Relaxed structures: Pnma Ni2Si(100) on Pnma Ni2Ge(100)

1 cell of Ni2Si(100) on 1 of Ni2Ge(100), with [010] along [010]; the film is strained by +2.4% and +2.4% in the plane and −2.2% along its normal. The learned potential PET-MAD placed the film on the substrate, for up to three pairs of terminations. DFT then relaxed up to 6 Å on each side of the interface, with the rest of the substrate held and the rest of the film rigid, and the same atoms of each slab alone.

The interface (10 Ge, 40 Ni and 10 Si atoms), relaxed in r2SCAN+rVV10:
60
Lattice="3.7867 0 0 0 7.1651 0 0 0 38.4" pbc="T T F"
Ni 0.948 4.961 7.434
Ge 0.951 2.664 7.902
Ge 2.842 6.236 7.891
Ni 0.949 0.337 8.11
Ni 2.843 3.946 8.641
Ni 2.842 1.528 9.224
Ni 0.951 5.56 9.77
Ni 0.948 3.068 10.308
Ge 0.949 0.721 10.476
Ge 2.842 4.358 10.916
Ni 2.843 6.694 11.139
Ni 2.839 2.033 11.766
Ni 0.948 5.095 12.24
Ni 0.947 0.43 12.848
Ge 0.947 2.772 13.042
Ge 2.84 6.354 13.442
Ni 2.84 4.013 13.637
Ni 2.84 1.495 14.308
Ni 0.947 5.655 14.752
Ni 0.947 3.136 15.372
Ge 0.947 0.795 15.582
Ge 2.84 4.372 15.968
Ni 2.84 6.72 16.178
Ni 2.841 2.071 16.824
Ni 0.947 5.061 17.262
Ni 0.947 0.41 17.929
Ge 0.947 2.766 18.102
Ge 2.841 6.33 18.502
Ni 2.841 3.993 18.763
Ni 2.841 1.48 19.323
Ni 0.947 5.647 19.771
Ni 0.947 3.163 20.45
Si 0.947 0.808 20.521
Si 2.841 4.393 21.011
Ni 2.841 6.738 21.129
Ni 2.841 2.068 21.726
Ni 0.947 5.061 22.182
Ni 0.947 0.399 22.782
Si 0.947 2.736 22.932
Si 2.841 6.317 23.378
Ni 2.84 3.968 23.534
Ni 2.841 1.462 24.113
Ni 0.948 5.695 24.573
Ni 0.946 3.189 25.209
Si 0.948 0.846 25.334
Si 2.84 4.429 25.794
Ni 2.841 6.772 25.915
Ni 2.838 2.087 26.494
Ni 0.943 5.126 26.983
Ni 0.947 0.418 27.599
Si 0.946 2.754 27.649
Ni 2.838 4.017 28.233
Si 2.841 6.352 28.209
Ni 2.841 1.532 28.844
Ni 0.946 5.668 29.448
Ni 0.946 3.243 29.858
Si 0.948 0.968 30.352
Si 2.841 4.509 30.485
Ni 2.841 6.848 30.503
Ni 2.84 2.238 31.081

The strained slab of Pnma Ni2Si(100) alone (20 Ni and 10 Si atoms), relaxed in r2SCAN+rVV10:
30
Lattice="3.7867 0 0 0 7.1651 0 0 0 25.6" pbc="T T F"
Ni 0.947 5.802 7.237
Si 0.947 0.877 7.814
Ni 0.947 3.235 7.838
Si 2.84 4.547 7.886
Ni 2.84 6.821 8.454
Ni 2.84 2.088 8.891
Ni 0.947 5.076 9.486
Ni 0.947 0.435 10.076
Si 0.947 2.783 10.138
Si 2.841 6.301 10.626
Ni 2.84 3.986 10.794
Ni 2.841 1.492 11.333
Ni 0.947 5.701 11.849
Ni 0.946 3.183 12.447
Si 0.948 0.841 12.572
Si 2.84 4.424 13.032
Ni 2.841 6.767 13.153
Ni 2.838 2.082 13.732
Ni 0.943 5.12 14.221
Ni 0.947 0.413 14.838
Si 0.946 2.748 14.887
Si 2.841 6.346 15.447
Ni 2.838 4.011 15.471
Ni 2.841 1.527 16.082
Ni 0.946 5.663 16.686
Ni 0.946 3.238 17.097
Si 0.948 0.962 17.59
Si 2.841 4.503 17.724
Ni 2.841 6.842 17.742
Ni 2.84 2.233 18.319

The interface (10 Ge, 40 Ni and 10 Si atoms), relaxed in r2SCAN+rVV10:
60
Lattice="3.7867 0 0 0 7.1651 0 0 0 38.4" pbc="T T F"
Ni 0.948 4.961 7.256
Ge 0.951 2.664 7.724
Ge 2.842 6.236 7.713
Ni 0.949 0.337 7.932
Ni 2.843 3.946 8.463
Ni 2.842 1.528 9.045
Ni 0.951 5.56 9.592
Ni 0.948 3.068 10.129
Ge 0.949 0.721 10.298
Ge 2.842 4.358 10.737
Ni 2.843 6.694 10.961
Ni 2.839 2.033 11.588
Ni 0.948 5.095 12.062
Ni 0.947 0.43 12.67
Ge 0.947 2.772 12.864
Ge 2.84 6.354 13.264
Ni 2.84 4.013 13.458
Ni 2.84 1.479 14.118
Ni 0.947 5.667 14.575
Ni 0.946 3.152 15.188
Ge 0.946 0.787 15.401
Ge 2.839 4.391 15.802
Ni 2.84 6.713 16.06
Ni 2.839 2.079 16.588
Ni 0.946 5.122 17.115
Ni 0.946 0.415 17.742
Ge 0.946 2.776 17.872
Ge 2.839 6.335 18.44
Ni 2.839 4.018 18.483
Ni 2.839 1.517 19.054
Ni 0.946 3.408 20.176
Si 0.946 1.015 20.266
Si 2.839 4.635 20.677
Ni 2.839 6.942 20.85
Ni 2.839 2.278 21.426
Ni 0.946 5.331 21.837
Ni 0.945 0.651 22.517
Si 0.945 3.005 22.594
Si 2.839 6.556 23.083
Ni 2.839 4.219 23.218
Ni 2.839 1.721 23.829
Ni 0.946 5.923 24.27
Ni 0.945 3.405 24.875
Si 0.945 1.074 25.027
Si 2.838 4.646 25.486
Ni 2.839 6.989 25.607
Ni 2.837 2.296 26.239
Ni 0.942 5.292 26.647
Ni 0.946 0.652 27.249
Si 0.945 2.985 27.449
Si 2.839 6.58 27.862
Ni 2.838 4.235 28.065
Ni 2.84 1.697 28.607
Ni 0.945 5.858 28.966
Ni 0.946 3.395 29.71
Si 0.947 1.056 30.23
Ni 2.839 6.944 30.222
Si 2.839 4.591 30.413
Ni 2.84 2.287 30.89
Ni 0.946 5.584 31.238

The strained slab of Pnma Ni2Si(100) alone (20 Ni and 10 Si atoms), relaxed in r2SCAN+rVV10:
30
Lattice="3.7867 0 0 0 7.1651 0 0 0 24" pbc="T T F"
Si 0.945 1.012 6.604
Ni 0.945 3.35 6.572
Si 2.838 4.566 6.958
Ni 2.838 6.931 7.075
Ni 2.838 2.174 7.57
Ni 0.945 5.393 7.991
Ni 0.945 0.642 8.831
Si 0.945 2.984 8.838
Si 2.838 6.541 9.298
Ni 2.838 4.207 9.416
Ni 2.838 1.742 10.043
Ni 0.945 5.898 10.48
Ni 0.944 3.397 11.099
Si 0.945 1.066 11.264
Si 2.838 4.633 11.709
Ni 2.838 6.976 11.829
Ni 2.837 2.284 12.462
Ni 0.942 5.279 12.87
Ni 0.945 0.639 13.472
Si 0.944 2.973 13.672
Si 2.838 6.567 14.085
Ni 2.837 4.222 14.287
Ni 2.84 1.684 14.829
Ni 0.944 5.845 15.189
Ni 0.946 3.383 15.932
Ni 2.839 6.931 16.445
Si 0.947 1.043 16.452
Si 2.839 4.578 16.636
Ni 2.839 2.274 17.113
Ni 0.945 5.571 17.46

The interface (10 Ge, 40 Ni and 10 Si atoms), relaxed in r2SCAN+rVV10:
60
Lattice="3.7867 0 0 0 7.1651 0 0 0 38.4" pbc="T T F"
Ni 0.948 4.961 7.282
Ge 2.842 6.236 7.739
Ge 0.951 2.664 7.75
Ni 0.949 0.337 7.958
Ni 2.843 3.946 8.489
Ni 2.842 1.528 9.071
Ni 0.951 5.56 9.618
Ni 0.948 3.068 10.155
Ge 0.949 0.721 10.324
Ge 2.842 4.358 10.763
Ni 2.843 6.694 10.987
Ni 2.839 2.033 11.614
Ni 0.948 5.095 12.088
Ni 0.947 0.43 12.696
Ge 0.947 2.772 12.89
Ge 2.84 6.354 13.29
Ni 2.84 4.013 13.484
Ni 2.84 1.478 14.109
Ni 0.946 5.661 14.602
Ni 0.945 3.114 15.166
Ge 0.946 0.786 15.453
Ge 2.838 4.286 15.873
Ni 2.838 6.636 16.128
Ni 2.839 1.978 16.584
Ni 0.945 5.094 17.111
Ni 0.944 0.369 17.69
Ni 2.837 3.901 18.225
Ge 2.837 6.203 18.579
Ge 0.944 2.706 18.801
Ni 2.837 1.357 18.981
Ni 0.943 0.089 20.1
Ni 2.835 3.247 20.563
Ni 2.835 5.757 21.035
Si 2.836 0.924 21.238
Si 0.942 4.494 21.406
Ni 0.942 2.17 21.87
Ni 0.942 6.794 22.453
Ni 2.835 3.946 22.885
Ni 2.835 1.371 23.496
Si 2.835 6.18 23.623
Si 0.942 2.668 24.039
Ni 0.941 4.975 24.285
Ni 0.942 0.34 24.829
Ni 2.835 3.264 25.268
Ni 2.834 5.801 25.919
Si 2.836 0.978 26.044
Si 0.941 4.56 26.504
Ni 0.942 2.219 26.633
Ni 0.94 6.911 27.233
Ni 2.832 3.848 27.669
Ni 2.834 1.402 28.33
Si 2.834 6.227 28.393
Si 0.94 2.627 28.925
Ni 0.94 4.984 28.894
Ni 0.939 0.217 29.698
Ni 2.831 3.422 30.131
Ni 2.832 5.839 30.621
Si 2.833 1.047 30.746
Si 0.939 4.521 31.107
Ni 0.938 2.22 31.201

The strained slab of Pnma Ni2Si(100) alone (20 Ni and 10 Si atoms), relaxed in r2SCAN+rVV10:
30
Lattice="3.7867 0 0 0 7.1651 0 0 0 24" pbc="T T F"
Ni 0.936 7.134 6.511
Ni 2.83 3.352 6.852
Si 2.83 1.045 7.248
Si 0.936 4.588 7.427
Ni 2.83 5.855 7.571
Ni 0.936 2.212 7.973
Ni 0.936 6.906 8.792
Ni 2.83 3.944 9.165
Ni 2.83 1.373 9.628
Si 2.83 6.198 9.91
Si 0.937 2.671 10.197
Ni 0.936 4.976 10.558
Ni 0.937 0.393 11.102
Ni 2.83 3.227 11.52
Ni 2.829 5.792 12.178
Si 2.831 0.969 12.302
Si 0.936 4.551 12.762
Ni 0.937 2.209 12.892
Ni 0.935 6.902 13.492
Ni 2.827 3.839 13.928
Ni 2.829 1.393 14.589
Si 2.829 6.218 14.652
Si 0.935 2.618 15.184
Ni 0.935 4.975 15.153
Ni 0.934 0.208 15.956
Ni 2.825 3.413 16.39
Ni 2.827 5.83 16.88
Si 2.828 1.038 17.005
Si 0.934 4.512 17.365
Ni 0.933 2.211 17.46
